Relaxed structures from a DFT study of the gas-phase reaction Ru(C2H5)Cp(CO) + Si(OOH)(OSiH3)3 → RuH(OOSi(OSiH3)3)(C2H5)Cp(CO); second reactant: a molecular model of a hydroperoxide, surface modeled: silica

They can include metastable forms and fragments. Learned potentials proposed many of the starting structures.

A free molecule (8 C, 20 H, 6 O, 1 Ru and 4 Si atoms, singlet), relaxed in ωB97X-D3(BJ):
39
pbc="F F F"
Ru -0.841 -0.117 1.483
C -1.154 -1.986 0.514
H -1.084 -1.703 -0.547
H -0.31 -2.659 0.72
C -2.473 -2.699 0.785
H -3.345 -2.072 0.539
H -2.574 -3.007 1.839
H -2.552 -3.612 0.169
C -2.812 0.791 0.907
H -3.4 0.447 0.058
C -1.859 1.857 0.89
H -1.537 2.399 0.002
C -1.307 2.011 2.181
H -0.539 2.728 2.466
C -1.899 1.014 3.024
H -1.713 0.878 4.089
C -2.851 0.278 2.236
H -3.489 -0.527 2.596
C 0.859 -0.376 2.245
O 1.868 -0.51 2.757
H -0.987 -1.333 2.447
O 0.136 0.1 -0.293
O 1.013 1.269 -0.174
Si 1.874 1.016 -1.564
O 2.735 -0.358 -1.487
Si 2.351 -1.928 -1.182
H 3.511 -2.746 -1.617
H 2.135 -2.153 0.267
H 1.15 -2.344 -1.945
O 0.874 0.993 -2.84
Si -0.715 0.645 -3.057
H -1.588 1.49 -2.202
H -1.022 0.966 -4.476
H -1.016 -0.787 -2.824
O 2.91 2.251 -1.704
Si 4.543 2.4 -1.599
H 5.204 1.691 -2.723
H 4.867 3.846 -1.668
H 5.036 1.845 -0.312

The reactants' complex (8 C, 20 H, 6 O, 1 Ru and 4 Si atoms, singlet), relaxed in ωB97X-D3(BJ):
39
pbc="F F F"
Ru -1.253 -0.649 1.629
C -1.898 -1.245 -0.268
H -2.847 -0.783 -0.569
H -1.188 -1.293 -1.101
C -2.026 -2.477 0.544
H -3.048 -2.809 0.764
H -1.397 -3.321 0.228
H -1.56 -2.368 1.688
C -1.067 1.398 2.367
H -0.294 2.082 2.019
C -2.37 1.254 1.801
H -2.746 1.802 0.938
C -3.067 0.254 2.54
H -4.088 -0.082 2.361
C -2.201 -0.194 3.6
H -2.445 -0.946 4.349
C -0.981 0.518 3.506
H -0.12 0.409 4.164
C 0.541 -0.97 1.265
O 1.676 -1.105 1.117
O -0.495 1.561 -0.894
H -0.819 0.797 -0.361
O 0.873 1.633 -0.441
Si 1.713 0.946 -1.704
O 1.227 -0.581 -1.939
Si 1.788 -2.119 -1.981
H 3.145 -2.207 -1.39
H 1.829 -2.581 -3.392
H 0.852 -2.985 -1.221
O 1.489 1.785 -3.063
Si 0.189 2.267 -3.949
H -0.811 1.174 -4.047
H -0.435 3.47 -3.347
H 0.685 2.6 -5.308
O 3.263 1.006 -1.266
Si 4.243 0.948 0.052
H 4.694 -0.446 0.28
H 3.528 1.45 1.251
H 5.42 1.808 -0.222
